Relaxed structures from a DFT study of Zr substituting for Ni at the Σ9 (221)[1-10] symmetric tilt grain boundary in CsCl-type NiAl; one Zr atom per 0.25 nm² of boundary, pulled along its normal at 0 K with the lateral lattice held, 56-site bicrystal 4.0 Å across at its narrowest with boundaries 14 Å apart

They can include metastable forms, forms that only their symmetry keeps from distorting, and reference structures, such as a clean host or a free molecule. Many lattices were held, and may come from another functional. Learned potentials proposed many of the starting structures, and made any amorphous part.

A periodic cell (28 Al, 26 Ni and 2 Zr atoms), relaxed in r2SCAN with the lattice held, which leaves a compressive stress of 9.8 GPa along z:
56
Lattice="4.0475 0 0 2.0238 6.0713 0 0 0 27.7123" pbc="T T T"
Al 4.043 4.381 0.184
Ni 4.044 2.301 1.234
Zr 2.02 0.723 1.546
Al 2.019 5.174 2.244
Ni 4.043 4.115 2.776
Al 2.019 2.776 3.271
Ni 4.043 1.376 3.612
Al 2.019 0.018 4.22
Ni 2.019 4.763 4.618
Al 4.042 3.388 5.096
Ni 2.019 2.023 5.563
Al 4.042 0.697 6.022
Ni 4.042 5.406 6.5
Al 2.019 4.06 6.942
Ni 4.042 2.716 7.416
Al 2.018 1.361 7.892
Ni 6.066 6.06 8.377
Al 4.042 4.724 8.792
Ni 2.018 3.414 9.276
Al 4.042 1.974 9.727
Ni 2.018 0.612 10.169
Al 2.018 5.422 10.852
Ni 4.042 3.962 11.016
Al 2.017 2.638 11.529
Ni 4.041 1.545 12.151
Ni 4.041 5.991 12.481
Al 4.041 3.598 13.359
Al 2.017 5.687 13.562
Al 2.019 1.694 14.04
Ni 2.018 3.774 15.09
Zr 4.042 5.352 15.402
Al 4.042 0.9 16.1
Ni 2.018 1.96 16.632
Al 4.042 3.299 17.127
Ni 2.018 4.699 17.468
Al 4.042 6.057 18.076
Ni 4.042 1.312 18.474
Al 2.018 2.687 18.952
Ni 4.042 4.052 19.418
Al 2.019 5.377 19.878
Ni 2.02 0.668 20.356
Al 4.044 2.015 20.798
Ni 2.02 3.358 21.272
Al 4.044 4.714 21.748
Ni 4.044 0.015 22.233
Al 2.02 1.35 22.647
Ni 4.044 2.661 23.132
Al 2.02 4.1 23.583
Ni 4.044 5.463 24.024
Al 4.044 0.653 24.708
Ni 2.02 2.112 24.872
Al 4.045 3.437 25.384
Ni 2.022 4.529 26.006
Ni 2.021 0.083 26.337
Al 2.02 2.476 27.215
Al 4.045 0.388 27.417

A periodic cell (28 Al, 26 Ni and 2 Zr atoms), relaxed in r2SCAN with the lattice held, which leaves a compressive stress of 1.4 GPa along z:
56
Lattice="4.0475 0 0 2.0238 6.0713 0 0 0 28.5436" pbc="T T T"
Al 4.042 4.342 0.164
Ni 4.043 2.278 1.266
Zr 2.019 0.708 1.596
Al 2.02 5.132 2.356
Ni 4.045 4.051 2.885
Al 2.021 2.725 3.437
Ni 4.045 1.338 3.723
Al 4.045 6.057 4.344
Ni 2.021 4.73 4.78
Al 4.045 3.359 5.269
Ni 2.022 1.991 5.76
Al 4.045 0.671 6.208
Ni 4.045 5.391 6.69
Al 2.021 4.042 7.158
Ni 4.045 2.697 7.637
Al 2.021 1.344 8.133
Ni 2.021 6.052 8.626
Al 4.044 4.71 9.036
Ni 2.021 3.407 9.546
Al 4.044 1.974 10.008
Ni 2.021 0.589 10.452
Al 2.021 5.437 11.195
Ni 4.044 3.983 11.316
Al 2.019 2.627 11.828
Ni 4.042 1.584 12.51
Ni 4.042 6.027 12.838
Al 4.042 3.66 13.707
Al 2.018 5.75 13.983
Al 2.02 1.73 14.436
Ni 2.018 3.794 15.538
Zr 4.042 5.363 15.868
Al 4.041 0.939 16.628
Ni 2.016 2.021 17.156
Al 4.04 3.346 17.709
Ni 2.016 4.733 17.994
Al 2.016 0.014 18.615
Ni 4.04 1.341 19.052
Al 2.016 2.713 19.54
Ni 4.04 4.08 20.032
Al 2.016 5.4 20.48
Ni 2.016 0.68 20.961
Al 4.04 2.029 21.429
Ni 2.016 3.375 21.908
Al 4.04 4.728 22.404
Ni 4.04 0.02 22.898
Al 2.016 1.362 23.307
Ni 4.04 2.665 23.817
Al 2.017 4.098 24.279
Ni 4.041 5.483 24.723
Al 4.041 0.635 25.467
Ni 2.017 2.089 25.587
Al 4.041 3.445 26.1
Ni 2.019 4.488 26.782
Ni 2.019 0.045 27.11
Al 2.019 2.412 27.978
Al 4.043 0.321 28.254

A periodic cell (28 Al, 26 Ni and 2 Zr atoms), relaxed in r2SCAN with the lattice held, which leaves a tensile stress of 5.5 GPa along z:
56
Lattice="4.0475 0 0 2.0238 6.0713 0 0 0 29.375" pbc="T T T"
Al 4.048 4.325 0.114
Ni 4.048 2.287 1.297
Zr 2.023 0.705 1.648
Al 2.022 5.093 2.466
Ni 4.046 3.994 3.012
Al 2.021 2.681 3.601
Ni 4.045 1.3 3.823
Al 4.044 6.028 4.47
Ni 2.02 4.699 4.945
Al 4.043 3.328 5.443
Ni 2.019 1.964 5.958
Al 4.042 0.644 6.394
Ni 4.041 5.372 6.881
Al 2.017 4.022 7.373
Ni 4.04 2.674 7.858
Al 2.017 1.321 8.368
Ni 2.016 6.036 8.871
Al 4.04 4.686 9.281
Ni 2.016 3.385 9.812
Al 4.04 1.961 10.285
Ni 2.016 0.56 10.725
Al 2.016 5.445 11.536
Ni 4.04 3.989 11.613
Al 2.016 2.607 12.122
Ni 4.039 1.613 12.882
Ni 4.04 6.042 13.184
Al 4.04 3.704 14.062
Al 2.018 5.787 14.395
Al 2.019 1.756 14.801
Ni 2.02 3.794 15.985
Zr 4.044 5.377 16.335
Al 4.044 0.988 17.155
Ni 2.02 2.087 17.7
Al 4.044 3.401 18.289
Ni 2.021 4.781 18.512
Al 2.022 0.053 19.159
Ni 4.046 1.383 19.634
Al 2.023 2.753 20.131
Ni 4.047 4.118 20.646
Al 2.024 5.438 21.082
Ni 2.025 0.71 21.569
Al 4.048 2.06 22.062
Ni 2.025 3.408 22.546
Al 4.049 4.761 23.057
Ni 4.048 0.046 23.56
Al 2.025 1.396 23.97
Ni 4.049 2.696 24.501
Al 2.025 4.12 24.973
Ni 4.049 5.522 25.414
Al 4.049 0.637 26.224
Ni 2.025 2.093 26.302
Al 4.049 3.475 26.811
Ni 2.026 4.469 27.57
Ni 2.026 0.039 27.872
Al 2.025 2.378 28.75
Al 4.049 0.295 29.082

A periodic cell (28 Al, 26 Ni and 2 Zr atoms), relaxed in r2SCAN with the lattice held, which leaves a tensile stress of 10.5 GPa along z:
56
Lattice="4.0475 0 0 2.0238 6.0713 0 0 0 30.2064" pbc="T T T"
Al 4.049 4.31 0.016
Ni 4.049 2.319 1.327
Zr 2.026 0.686 1.701
Al 2.026 5.022 2.575
Ni 4.05 3.919 3.181
Al 2.027 2.612 3.773
Ni 4.051 1.236 3.907
Al 4.05 5.981 4.607
Ni 2.025 4.644 5.112
Al 4.049 3.274 5.627
Ni 2.026 1.918 6.168
Al 4.049 0.593 6.583
Ni 4.049 5.331 7.077
Al 2.025 3.982 7.591
Ni 4.048 2.63 8.078
Al 2.023 1.277 8.604
Ni 2.024 5.999 9.118
Al 4.047 4.642 9.527
Ni 2.022 3.342 10.074
Al 4.046 1.929 10.559
Ni 2.021 0.514 10.991
Ni 4.046 3.976 11.906
Al 2.022 5.439 11.88
Al 2.021 2.571 12.409
Ni 4.045 1.628 13.261
Ni 4.045 6.034 13.519
Al 4.045 3.731 14.425
Al 2.021 5.797 14.799
Al 2.021 1.773 15.118
Ni 2.022 3.764 16.432
Zr 4.046 5.397 16.804
Al 4.046 1.061 17.679
Ni 2.022 2.163 18.286
Al 4.045 3.47 18.877
Ni 2.021 4.847 19.011
Al 2.021 0.101 19.711
Ni 4.046 1.438 20.216
Al 2.022 2.808 20.732
Ni 4.045 4.165 21.273
Al 2.022 5.49 21.687
Ni 2.022 0.751 22.181
Al 4.046 2.1 22.695
Ni 2.023 3.452 23.183
Al 4.047 4.806 23.708
Ni 4.047 0.084 24.221
Al 2.024 1.441 24.631
Ni 4.048 2.742 25.178
Al 2.024 4.154 25.662
Ni 4.048 5.57 26.095
Al 4.048 0.645 26.983
Ni 2.024 2.109 27.009
Al 4.049 3.513 27.512
Ni 2.026 4.455 28.364
Ni 2.026 0.049 28.622
Al 2.026 2.353 29.528
Al 4.049 0.286 29.902

A periodic cell (28 Al, 26 Ni and 2 Zr atoms), relaxed in r2SCAN with the lattice held, which leaves a tensile stress of 14.0 GPa along z:
56
Lattice="4.0475 0 0 2.0238 6.0713 0 0 0 31.0378" pbc="T T T"
Ni 4.058 2.375 1.357
Zr 2.032 0.663 1.751
Al 2.032 4.912 2.675
Ni 4.055 3.826 3.384
Ni 4.056 1.135 3.895
Al 2.032 2.518 3.968
Al 4.055 5.927 4.755
Ni 2.031 4.57 5.282
Al 4.054 3.205 5.826
Ni 2.031 1.867 6.425
Al 4.054 0.528 6.778
Ni 4.053 5.281 7.274
Al 2.029 3.935 7.817
Ni 4.052 2.57 8.304
Al 2.027 1.212 8.852
Ni 2.027 5.942 9.37
Al 4.05 4.581 9.773
Ni 2.025 3.275 10.331
Al 4.049 1.874 10.831
Ni 2.025 0.447 11.257
Ni 4.048 3.937 12.19
Al 2.024 5.412 12.22
Al 2.023 2.513 12.689
Ni 4.046 1.619 13.626
Ni 4.046 5.998 13.839
Al 4.046 3.73 14.788
Al 2.022 5.782 15.189
Al 2.022 1.771 15.408
Ni 2.02 3.704 16.877
Zr 4.047 5.418 17.27
Al 4.048 1.168 18.196
Ni 2.024 2.255 18.905
Ni 2.023 4.945 19.414
Al 4.048 3.563 19.488
Al 2.024 0.154 20.275
Ni 4.049 1.511 20.804
Al 2.025 2.877 21.347
Ni 4.049 4.214 21.946
Al 2.026 5.554 22.3
Ni 2.026 0.8 22.794
Al 4.051 2.146 23.338
Ni 2.027 3.511 23.825
Al 4.053 4.869 24.372
Ni 4.053 0.14 24.893
Al 2.029 1.5 25.294
Ni 4.055 2.806 25.85
Al 2.031 4.206 26.351
Ni 4.055 5.633 26.777
Al 4.055 0.668 27.74
Ni 2.032 2.144 27.711
Al 4.056 3.567 28.209
Ni 2.033 4.461 29.146
Ni 2.033 0.082 29.358
Al 2.033 2.35 30.307
Al 4.057 0.298 30.708
Al 4.057 4.309 30.927

A periodic cell (28 Al, 26 Ni and 2 Zr atoms), relaxed in r2SCAN with the lattice held, which leaves a tensile stress of 16.0 GPa along z:
56
Lattice="4.0475 0 0 2.0238 6.0713 0 0 0 31.8691" pbc="T T T"
Ni 4.049 2.441 1.327
Zr 2.025 0.651 1.799
Al 2.025 4.786 2.805
Ni 4.048 3.717 3.596
Ni 4.048 1.052 3.742
Al 2.025 2.404 4.189
Al 4.048 5.851 4.904
Ni 2.024 4.459 5.506
Al 4.047 3.108 6.045
Ni 2.023 1.788 6.695
Al 4.047 0.435 7.023
Ni 4.047 5.2 7.457
Al 2.023 3.861 8.068
Ni 4.047 2.48 8.537
Al 2.023 1.117 9.113
Ni 2.023 5.855 9.654
Al 4.047 4.492 10.028
Ni 2.023 3.187 10.596
Al 4.047 1.796 11.107
Ni 2.023 0.358 11.527
Ni 4.047 3.869 12.479
Al 2.023 5.354 12.547
Al 2.023 2.43 12.971
Ni 4.047 1.574 13.969
Ni 4.047 5.934 14.138
Al 4.048 3.691 15.158
Al 2.024 5.719 15.548
Al 2.024 1.729 15.699
Ni 2.028 3.64 17.259
Zr 4.051 5.429 17.734
Al 4.053 1.294 18.74
Ni 2.029 2.364 19.529
Ni 2.029 5.027 19.675
Al 4.053 3.675 20.123
Al 2.029 0.228 20.837
Ni 4.053 1.619 21.439
Al 2.03 2.97 21.978
Ni 4.054 4.29 22.629
Al 2.03 5.643 22.956
Ni 2.03 0.878 23.391
Al 4.053 2.216 24.001
Ni 2.029 3.598 24.469
Al 4.053 4.96 25.047
Ni 4.053 0.222 25.588
Al 2.029 1.585 25.961
Ni 4.053 2.89 26.53
Al 2.029 4.282 27.04
Ni 4.052 5.72 27.461
Ni 2.029 2.209 28.412
Al 4.052 0.724 28.48
Al 4.053 3.648 28.905
Ni 2.029 4.505 29.902
Ni 2.029 0.146 30.073
Al 2.028 2.389 31.092
Al 4.052 0.36 31.482
Al 4.052 4.351 31.633

A periodic cell (28 Al, 26 Ni and 2 Zr atoms), relaxed in r2SCAN with the lattice held, which leaves a tensile stress of 11.6 GPa along z:
56
Lattice="4.0475 0 0 2.0238 6.0713 0 0 0 32.7005" pbc="T T T"
Ni 4.054 2.323 0.818
Zr 2.029 0.73 1.806
Ni 4.053 1.467 3.268
Al 2.027 5.127 3.451
Ni 4.051 3.899 4.023
Al 2.028 2.472 4.362
Al 4.051 5.954 5.29
Ni 2.026 4.415 5.903
Al 4.05 3.071 6.32
Ni 2.027 1.785 6.949
Al 4.05 0.422 7.37
Ni 4.05 5.186 7.72
Al 2.027 3.853 8.36
Ni 4.051 2.472 8.792
Al 2.027 1.115 9.36
Ni 2.027 5.85 9.943
Al 4.052 4.498 10.269
Ni 2.028 3.204 10.829
Al 4.052 1.805 11.329
Ni 2.028 0.385 11.738
Ni 4.051 3.854 12.688
Al 2.028 5.318 12.651
Al 2.028 2.454 13.176
Ni 4.052 1.514 14.065
Ni 4.051 5.92 14.224
Al 4.051 3.662 15.33
Al 2.028 5.661 15.607
Al 2.029 1.678 15.814
Ni 2.029 3.783 17.049
Zr 4.053 5.301 18.116
Ni 2.03 4.505 19.535
Al 4.054 0.845 19.927
Ni 2.03 2.136 20.483
Al 4.054 3.591 20.761
Al 2.031 0.131 21.811
Ni 4.055 1.654 22.348
Al 2.031 3.002 22.765
Ni 4.054 4.284 23.392
Al 2.031 5.652 23.829
Ni 2.032 0.895 24.212
Al 4.055 2.227 24.814
Ni 2.031 3.605 25.241
Al 4.055 4.957 25.816
Ni 4.055 0.228 26.389
Al 2.031 1.583 26.733
Ni 4.055 2.875 27.289
Al 2.031 4.276 27.783
Ni 4.055 5.693 28.197
Al 4.056 0.764 29.106
Ni 2.033 2.229 29.148
Al 4.056 3.628 29.632
Ni 2.032 4.572 30.519
Ni 2.033 0.17 30.687
Al 2.032 2.431 31.787
Al 4.056 0.437 32.058
Al 4.055 4.41 32.266

A periodic cell (28 Al, 26 Ni and 2 Zr atoms), relaxed in r2SCAN with the lattice held, which leaves a tensile stress of 11.9 GPa along z:
56
Lattice="4.0475 0 0 2.0238 6.0713 0 0 0 32.2848" pbc="T T T"
Al 4.051 4.307 0.113
Ni 4.053 2.339 1.466
Zr 2.028 0.701 1.835
Al 2.027 5.036 2.728
Ni 4.051 3.937 3.35
Al 2.027 2.634 3.939
Ni 4.05 1.254 4.048
Al 4.05 6.019 4.772
Ni 2.026 4.683 5.278
Al 4.05 3.321 5.803
Ni 2.026 1.977 6.352
Al 4.048 0.649 6.757
Ni 4.048 5.391 7.259
Al 2.024 4.053 7.779
Ni 4.048 2.702 8.273
Al 2.024 1.357 8.785
Ni 4.048 0.018 9.311
Al 4.048 4.721 9.729
Ni 2.024 3.437 10.276
Al 4.048 2.035 10.776
Ni 2.024 0.608 11.149
Al 2.024 5.586 12.122
Ni 4.048 4.109 12.154
Al 2.024 2.681 12.596
Ni 4.048 1.838 13.623
Ni 2.024 0.169 13.686
Al 4.048 4.003 14.831
Al 2.024 5.947 15.103
Al 2.024 2.058 15.23
Ni 2.024 4.088 16.559
Zr 4.048 5.068 17.999
Ni 2.025 4.108 19.264
Al 4.048 0.457 19.984
Ni 2.025 1.841 20.493
Al 4.048 3.347 20.694
Al 4.049 6.008 21.937
Ni 4.05 1.433 22.372
Al 2.026 2.794 22.772
Ni 4.049 4.067 23.421
Al 2.026 5.449 23.87
Ni 2.027 0.707 24.306
Al 4.051 2.039 24.85
Ni 2.026 3.413 25.269
Al 4.051 4.763 25.864
Ni 4.052 0.05 26.415
Al 2.028 1.404 26.785
Ni 4.052 2.7 27.339
Al 2.028 4.109 27.818
Ni 4.051 5.523 28.266
Al 4.051 0.612 29.15
Ni 2.028 2.073 29.179
Al 4.052 3.476 29.684
Ni 2.028 4.441 30.533
Ni 2.028 0.039 30.8
Al 2.028 2.343 31.711
Al 4.052 0.275 32.097

A periodic cell (28 Al, 26 Ni and 2 Zr atoms), relaxed in r2SCAN with the lattice held, which leaves a tensile stress of 11.6 GPa along z:
56
Lattice="4.0475 0 0 2.0238 6.0713 0 0 0 32.077" pbc="T T T"
Ni 4.046 2.075 0.45
Zr 2.024 0.927 1.782
Ni 4.047 1.876 3.08
Al 2.024 5.532 3.747
Ni 4.047 4.163 4.258
Al 2.023 2.665 4.475
Al 2.024 0.019 5.682
Ni 2.023 4.592 6.132
Al 4.047 3.235 6.536
Ni 2.024 1.961 7.178
Al 4.047 0.583 7.624
Ni 4.046 5.329 8.056
Al 2.023 3.998 8.606
Ni 4.047 2.624 9.026
Al 2.022 1.276 9.618
Ni 2.022 5.992 10.171
Al 4.045 4.64 10.536
Ni 2.021 3.344 11.088
Al 4.045 1.939 11.572
Ni 2.021 0.526 12.015
Ni 4.043 3.983 12.93
Al 2.021 5.444 12.907
Al 2.02 2.58 13.433
Ni 4.043 1.625 14.288
Ni 4.043 6.028 14.548
Al 4.042 3.726 15.462
Al 2.019 5.794 15.845
Al 2.02 1.765 16.145
Ni 2.018 3.739 17.492
Zr 4.042 5.381 17.864
Al 4.042 1.049 18.755
Ni 2.019 2.151 19.375
Al 4.042 3.455 19.963
Ni 2.018 4.834 20.075
Al 2.018 0.076 20.793
Ni 4.042 1.414 21.306
Al 2.018 2.781 21.823
Ni 4.042 4.129 22.371
Al 2.019 5.454 22.779
Ni 2.019 0.716 23.273
Al 4.043 2.057 23.798
Ni 2.019 3.41 24.291
Al 4.043 4.758 24.804
Ni 4.043 0.027 25.331
Al 2.02 1.394 25.742
Ni 4.044 2.682 26.293
Al 2.021 4.09 26.788
Ni 4.045 5.513 27.172
Al 4.045 0.555 28.122
Ni 2.022 2.028 28.157
Al 4.045 3.443 28.618
Ni 2.022 4.334 29.585
Ni 4.046 5.994 29.691
Al 2.023 2.174 30.804
Al 4.046 0.202 31.101
Al 4.046 4.135 31.248

A periodic cell (28 Al, 26 Ni and 2 Zr atoms), relaxed in PBEsol with the lattice held, which leaves a compressive stress of 8.7 GPa along z:
56
Lattice="4.0488 0 0 2.0244 6.0731 0 0 0 27.7206" pbc="T T T"
Al 4.044 4.387 0.191
Ni 4.046 2.296 1.238
Zr 2.021 0.72 1.542
Al 2.022 5.176 2.224
Ni 4.046 4.119 2.773
Al 2.022 2.773 3.246
Ni 4.047 1.372 3.596
Al 2.023 0.016 4.208
Ni 2.023 4.756 4.608
Al 4.047 3.383 5.087
Ni 2.023 2.022 5.552
Al 4.047 0.693 6.013
Ni 4.047 5.405 6.493
Al 2.023 4.058 6.938
Ni 4.048 2.713 7.409
Al 2.023 1.359 7.887
Ni 2.023 6.06 8.374
Al 4.048 4.721 8.79
Ni 2.024 3.414 9.278
Al 4.048 1.973 9.728
Ni 2.023 0.608 10.166
Al 2.024 5.422 10.853
Ni 4.048 3.961 11.024
Al 2.023 2.636 11.536
Ni 4.047 1.537 12.156
Ni 4.046 5.991 12.479
Al 4.047 3.587 13.378
Al 2.022 5.665 13.56
Al 2.023 1.686 14.052
Ni 2.022 3.777 15.099
Zr 4.047 5.353 15.403
Al 4.047 0.897 16.085
Ni 2.022 1.954 16.634
Al 4.046 3.3 17.107
Ni 2.021 4.701 17.457
Al 4.045 6.056 18.068
Ni 4.045 1.317 18.469
Al 2.022 2.689 18.948
Ni 4.046 4.051 19.413
Al 2.022 5.38 19.874
Ni 2.022 0.668 20.354
Al 4.046 2.015 20.799
Ni 2.022 3.36 21.269
Al 4.046 4.714 21.748
Ni 4.046 0.013 22.235
Al 2.021 1.352 22.651
Ni 4.045 2.66 23.138
Al 2.021 4.1 23.588
Ni 4.045 5.465 24.026
Al 4.045 0.651 24.713
Ni 2.021 2.112 24.884
Al 4.046 3.437 25.397
Ni 2.022 4.536 26.016
Ni 2.022 0.082 26.34
Al 2.021 2.486 27.238
Al 4.046 0.408 27.419

A periodic cell (28 Al, 26 Ni and 2 Zr atoms), relaxed in PBEsol with the lattice held, which leaves a compressive stress of 0.6 GPa along z:
56
Lattice="4.0488 0 0 2.0244 6.0731 0 0 0 28.5522" pbc="T T T"
Al 4.041 4.353 0.177
Ni 4.042 2.275 1.271
Zr 2.018 0.709 1.594
Al 2.018 5.132 2.33
Ni 4.043 4.057 2.884
Al 2.019 2.724 3.413
Ni 4.043 1.338 3.702
Al 4.042 6.062 4.332
Ni 2.018 4.728 4.768
Al 4.042 3.358 5.26
Ni 2.018 1.994 5.752
Al 4.041 0.671 6.198
Ni 4.041 5.395 6.682
Al 2.017 4.046 7.154
Ni 4.041 2.698 7.631
Al 2.016 1.347 8.129
Ni 6.065 6.057 8.624
Al 4.041 4.711 9.035
Ni 2.016 3.411 9.549
Al 4.04 1.977 10.009
Ni 2.016 0.589 10.45
Al 2.016 5.441 11.199
Ni 4.04 3.986 11.323
Al 2.015 2.631 11.839
Ni 4.039 1.581 12.517
Ni 4.039 6.033 12.837
Al 4.039 3.656 13.725
Al 2.015 5.735 13.983
Al 2.016 1.726 14.454
Ni 2.015 3.804 15.548
Zr 4.04 5.37 15.87
Al 4.039 0.945 16.608
Ni 2.015 2.021 17.16
Al 4.04 3.354 17.688
Ni 2.015 4.74 17.979
Al 2.015 0.017 18.608
Ni 4.04 1.352 19.046
Al 2.016 2.72 19.536
Ni 4.04 4.084 20.027
Al 2.016 5.408 20.475
Ni 2.017 0.684 20.958
Al 4.041 2.033 21.43
Ni 2.017 3.381 21.906
Al 4.041 4.733 22.405
Ni 4.041 0.022 22.9
Al 2.017 1.368 23.311
Ni 4.041 2.668 23.825
Al 2.017 4.102 24.285
Ni 4.042 5.49 24.726
Al 4.041 0.637 25.475
Ni 2.017 2.092 25.599
Al 4.042 3.448 26.115
Ni 2.018 4.498 26.792
Ni 2.019 0.046 27.112
Al 2.018 2.423 28.001
Al 4.043 0.343 28.259

A periodic cell (28 Al, 26 Ni and 2 Zr atoms), relaxed in PBEsol with the lattice held, which leaves a tensile stress of 5.9 GPa along z:
56
Lattice="4.0488 0 0 2.0244 6.0731 0 0 0 29.3838" pbc="T T T"
Al 4.043 4.327 0.134
Ni 4.043 2.271 1.302
Zr 2.019 0.696 1.647
Al 2.019 5.077 2.43
Ni 4.043 3.99 3.012
Al 2.019 2.67 3.58
Ni 4.043 1.29 3.794
Al 4.043 6.025 4.458
Ni 2.018 4.689 4.929
Al 4.042 3.319 5.434
Ni 2.018 1.958 5.954
Al 4.042 0.635 6.383
Ni 4.042 5.368 6.872
Al 2.017 4.019 7.369
Ni 4.041 2.668 7.85
Al 2.016 1.317 8.367
Ni 2.017 6.035 8.872
Al 4.04 4.681 9.281
Ni 2.016 3.384 9.817
Al 4.041 1.958 10.287
Ni 2.016 0.552 10.725
Al 2.016 5.444 11.545
Ni 4.04 3.987 11.621
Al 2.016 2.605 12.135
Ni 4.04 1.606 12.891
Ni 4.039 6.047 13.183
Al 4.039 3.698 14.08
Al 2.015 5.769 14.398
Al 2.015 1.747 14.826
Ni 2.016 3.803 15.994
Zr 4.04 5.378 16.339
Al 4.04 0.996 17.122
Ni 2.015 2.083 17.704
Al 4.039 3.404 18.271
Ni 2.015 4.783 18.486
Al 2.015 0.049 19.15
Ni 4.039 1.385 19.621
Al 2.015 2.754 20.126
Ni 4.04 4.116 20.646
Al 2.016 5.439 21.076
Ni 2.017 0.706 21.564
Al 4.041 2.055 22.061
Ni 2.016 3.406 22.541
Al 4.041 4.757 23.059
Ni 4.041 0.039 23.563
Al 2.017 1.393 23.973
Ni 4.042 2.69 24.508
Al 2.017 4.116 24.979
Ni 4.041 5.522 25.417
Al 4.042 0.63 26.237
Ni 2.017 2.087 26.313
Al 4.043 3.469 26.827
Ni 2.019 4.468 27.583
Ni 2.02 0.027 27.875
Al 2.019 2.375 28.772
Al 4.044 0.305 29.09

A periodic cell (28 Al, 26 Ni and 2 Zr atoms), relaxed in PBEsol with the lattice held, which leaves a tensile stress of 10.5 GPa along z:
56
Lattice="4.0488 0 0 2.0244 6.0731 0 0 0 30.2154" pbc="T T T"
Al 4.043 4.313 0.028
Ni 4.043 2.302 1.334
Zr 2.018 0.666 1.704
Al 2.018 4.95 2.482
Ni 4.043 3.9 3.197
Ni 4.044 1.195 3.828
Al 2.019 2.58 3.765
Al 4.043 5.971 4.597
Ni 2.018 4.627 5.074
Al 4.042 3.257 5.622
Ni 2.019 1.908 6.189
Al 4.043 0.574 6.567
Ni 4.042 5.323 7.068
Al 2.017 3.977 7.586
Ni 4.041 2.615 8.068
Al 2.016 1.261 8.609
Ni 2.016 5.986 9.123
Al 4.041 4.625 9.527
Ni 2.016 3.326 10.078
Al 4.04 1.913 10.561
Ni 2.015 0.492 10.992
Ni 4.04 3.959 11.913
Al 2.016 5.426 11.891
Al 2.015 2.557 12.419
Ni 4.039 1.609 13.269
Ni 4.039 6.024 13.515
Al 4.038 3.716 14.446
Al 2.015 5.771 14.805
Al 2.015 1.753 15.135
Ni 2.016 3.762 16.443
Zr 4.04 5.4 16.812
Al 4.04 1.117 17.589
Ni 2.015 2.166 18.306
Al 4.039 3.486 18.873
Ni 2.014 4.871 18.938
Al 2.015 0.095 19.705
Ni 4.04 1.439 20.181
Al 2.015 2.809 20.73
Ni 4.039 4.158 21.296
Al 2.015 5.492 21.676
Ni 2.016 0.743 22.175
Al 4.041 2.089 22.694
Ni 2.016 3.45 23.175
Al 4.041 4.805 23.716
Ni 4.041 0.08 24.23
Al 2.017 1.44 24.635
Ni 4.042 2.739 25.185
Al 2.018 4.152 25.669
Ni 4.042 5.573 26.1
Al 4.042 0.639 26.999
Ni 2.018 2.106 27.021
Al 4.043 3.508 27.527
Ni 2.02 4.456 28.377
Ni 2.02 0.041 28.622
Al 2.02 2.35 29.554
Al 4.044 0.294 29.913

A periodic cell (28 Al, 26 Ni and 2 Zr atoms), relaxed in PBEsol with the lattice held, which leaves a tensile stress of 13.3 GPa along z:
56
Lattice="4.0488 0 0 2.0244 6.0731 0 0 0 31.0471" pbc="T T T"
Ni 4.041 2.27 1.381
Al 2.021 4.041 1.806
Zr 2.018 0.386 1.912
Ni 4.047 3.874 3.369
Ni 4.049 1.121 3.96
Al 2.024 2.503 3.986
Al 4.049 5.958 4.848
Ni 2.024 4.615 5.221
Al 4.049 3.283 5.838
Ni 2.025 1.967 6.456
Al 4.049 0.592 6.776
Ni 4.049 5.372 7.333
Al 2.024 4.026 7.829
Ni 4.049 2.646 8.302
Al 2.024 1.299 8.876
Ni 2.023 6.021 9.39
Al 4.048 4.654 9.804
Ni 2.023 3.362 10.361
Al 4.047 1.955 10.848
Ni 2.023 0.522 11.272
Ni 4.047 4.021 12.23
Al 2.023 5.505 12.267
Al 2.023 2.605 12.694
Ni 4.047 1.707 13.651
Ni 4.046 6.071 13.85
Al 4.046 3.85 14.901
Al 2.022 1.871 15.334
Al 2.022 5.868 15.263
Ni 2.024 3.796 16.905
Al 4.044 2.023 17.331
Zr 4.047 5.68 17.436
Ni 2.018 2.192 18.892
Al 4.041 3.564 19.51
Ni 2.016 4.948 19.479
Al 2.016 0.108 20.371
Ni 4.041 1.451 20.739
Al 2.016 2.781 21.361
Ni 4.04 4.099 21.979
Al 2.016 5.473 22.298
Ni 2.016 0.693 22.857
Al 4.041 2.039 23.352
Ni 2.016 3.419 23.825
Al 4.042 4.765 24.399
Ni 4.042 0.044 24.913
Al 2.018 1.412 25.326
Ni 4.043 2.702 25.884
Al 2.018 4.111 26.371
Ni 4.043 5.544 26.794
Al 4.043 0.561 27.789
Ni 2.019 2.045 27.753
Al 4.043 3.46 28.217
Ni 2.019 4.359 29.173
Ni 4.044 6.068 29.373
Al 2.02 2.216 30.423
Al 4.043 0.198 30.786
Al 4.043 4.195 30.857

A periodic cell (28 Al, 26 Ni and 2 Zr atoms), relaxed in PBEsol with the lattice held, which leaves a tensile stress of 16.2 GPa along z:
56
Lattice="4.0488 0 0 2.0244 6.0731 0 0 0 31.8787" pbc="T T T"
Ni 4.043 2.26 1.364
Al 2.021 3.942 1.862
Zr 2.018 0.375 1.958
Ni 4.046 3.788 3.508
Ni 4.047 1.007 3.872
Al 2.023 2.446 4.166
Al 4.048 5.909 4.975
Ni 2.023 4.553 5.448
Al 4.048 3.242 6.038
Ni 2.024 1.933 6.687
Al 4.048 0.552 6.986
Ni 4.048 5.339 7.512
Al 2.024 3.994 8.072
Ni 4.048 2.604 8.521
Al 2.024 1.259 9.123
Ni 2.023 5.987 9.643
Al 4.048 4.615 10.054
Ni 2.023 3.32 10.636
Al 4.048 1.926 11.121
Ni 2.025 0.484 11.545
Ni 4.049 4.013 12.525
Al 2.024 5.508 12.62
Al 2.024 2.566 12.996
Ni 4.048 1.726 14.028
Ni 2.023 0.008 14.186
Al 4.048 3.868 15.272
Al 2.023 1.886 15.701
Al 2.024 5.893 15.661
Ni 2.024 3.8 17.305
Al 4.046 2.117 17.8
Zr 4.048 5.686 17.899
Ni 2.021 2.27 19.447
Ni 2.019 5.05 19.815
Al 4.044 3.611 20.104
Al 2.02 0.149 20.916
Ni 4.044 1.505 21.387
Al 2.019 2.815 21.977
Ni 4.043 4.124 22.626
Al 2.019 5.505 22.925
Ni 2.019 0.718 23.453
Al 4.043 2.063 24.011
Ni 2.019 3.453 24.459
Al 4.043 4.798 25.062
Ni 4.044 0.07 25.581
Al 2.019 1.442 25.993
Ni 4.043 2.738 26.575
Al 2.018 4.132 27.06
Ni 4.042 5.574 27.484
Ni 2.018 2.046 28.464
Al 4.042 0.551 28.558
Al 4.043 3.491 28.936
Ni 2.018 4.333 29.966
Ni 4.043 6.051 30.125
Al 2.019 2.192 31.211
Al 4.043 0.167 31.599
Al 4.043 4.173 31.64
